Relaxed surfaces of NC2H2 (Pnnm)

Miller indices refer to the conventional cell with roughly a = 5.7 Å, b = 3.6 Å, c = 9.2 Å. A slab's termination, or an adsorbate's site, needn't be the most stable one. Unless it was free, the lattice is the bulk crystal's, which may come from another functional.

A (001) slab (16 C, 16 H and 8 N atoms), relaxed in r2SCAN+rVV10:
40
Lattice="3.5761 0 0 0 5.7067 0 0 0 29.7552" pbc="T T F"
N 1.788 2.853 6.501
H 2.631 0.975 6.644
H 0.945 4.731 6.644
C 2.245 1.821 7.207
C 1.331 3.885 7.207
C 2.243 1.813 8.598
C 1.333 3.894 8.598
H 2.623 0.967 9.165
H 0.954 4.74 9.165
N 1.788 2.853 9.3
N 0 0 11.156
H 0.835 1.886 11.289
H 2.741 3.821 11.289
C 0.453 1.041 11.858
C 3.123 4.666 11.858
C 0.453 1.041 13.249
C 3.123 4.666 13.249
H 0.835 1.886 13.817
H 2.741 3.82 13.817
N 0 0 13.95
N 1.788 2.853 15.805
H 2.623 0.967 15.938
H 0.953 4.74 15.938
C 2.241 1.812 16.507
C 1.335 3.894 16.507
C 2.241 1.812 17.898
C 1.335 3.894 17.898
H 2.623 0.967 18.466
H 0.953 4.739 18.466
N 1.788 2.853 18.599
N 0 0 20.456
H 0.835 1.887 20.59
H 2.742 3.82 20.59
C 0.455 1.04 21.158
C 3.121 4.666 21.158
C 0.457 1.032 22.549
C 3.119 4.675 22.549
H 0.843 1.878 23.111
H 2.733 3.829 23.111
N 0 0 23.255
